Relaxed surfaces of TiCrAs (P-62m)

Miller indices refer to the conventional cell with roughly a = 6.6 Å, c = 3.6 Å. A slab's termination, or an adsorbate's site, needn't be the most stable one. Unless it was free, the lattice is the bulk crystal's, which may come from another functional.

A (0001) slab (12 As, 12 Cr and 12 Ti atoms, net moment 22.7 μB), relaxed in r2SCAN with the first 18 atoms held:
36
Lattice="6.491 0 0 -3.2455 5.6214 0 0 0 27.5908" pbc="T T F"
As 0 0 11.033
Ti 3.797 0 11.033
Ti 1.347 2.333 11.033
Ti -1.899 3.288 11.033
Cr 1.612 0 12.875
Cr -0.806 1.396 12.875
As 3.246 1.874 12.875
As 0 3.748 12.875
Cr 2.44 4.226 12.875
As 0 0 14.716
Ti 3.797 0 14.716
Ti 1.347 2.333 14.716
Ti -1.899 3.288 14.716
Cr 1.612 0 16.558
Cr -0.806 1.396 16.558
As 3.246 1.874 16.558
As 0 3.748 16.558
Cr 2.44 4.226 16.558
As 0 0 7.1
Ti 3.899 0 7.615
Ti 1.296 2.244 7.615
Ti -1.95 3.377 7.615
Cr 1.591 0 9.102
Cr -0.795 1.378 9.102
Cr 2.45 4.244 9.102
As 3.246 1.874 9.271
As 0 3.748 9.271
Ti 3.793 0 18.343
Ti 1.349 2.336 18.343
Ti -1.897 3.285 18.343
As 0 0 18.441
As 3.246 1.874 20.189
As 0 3.748 20.189
Cr 1.647 0 20.276
Cr -0.824 1.427 20.276
Cr 2.422 4.195 20.276
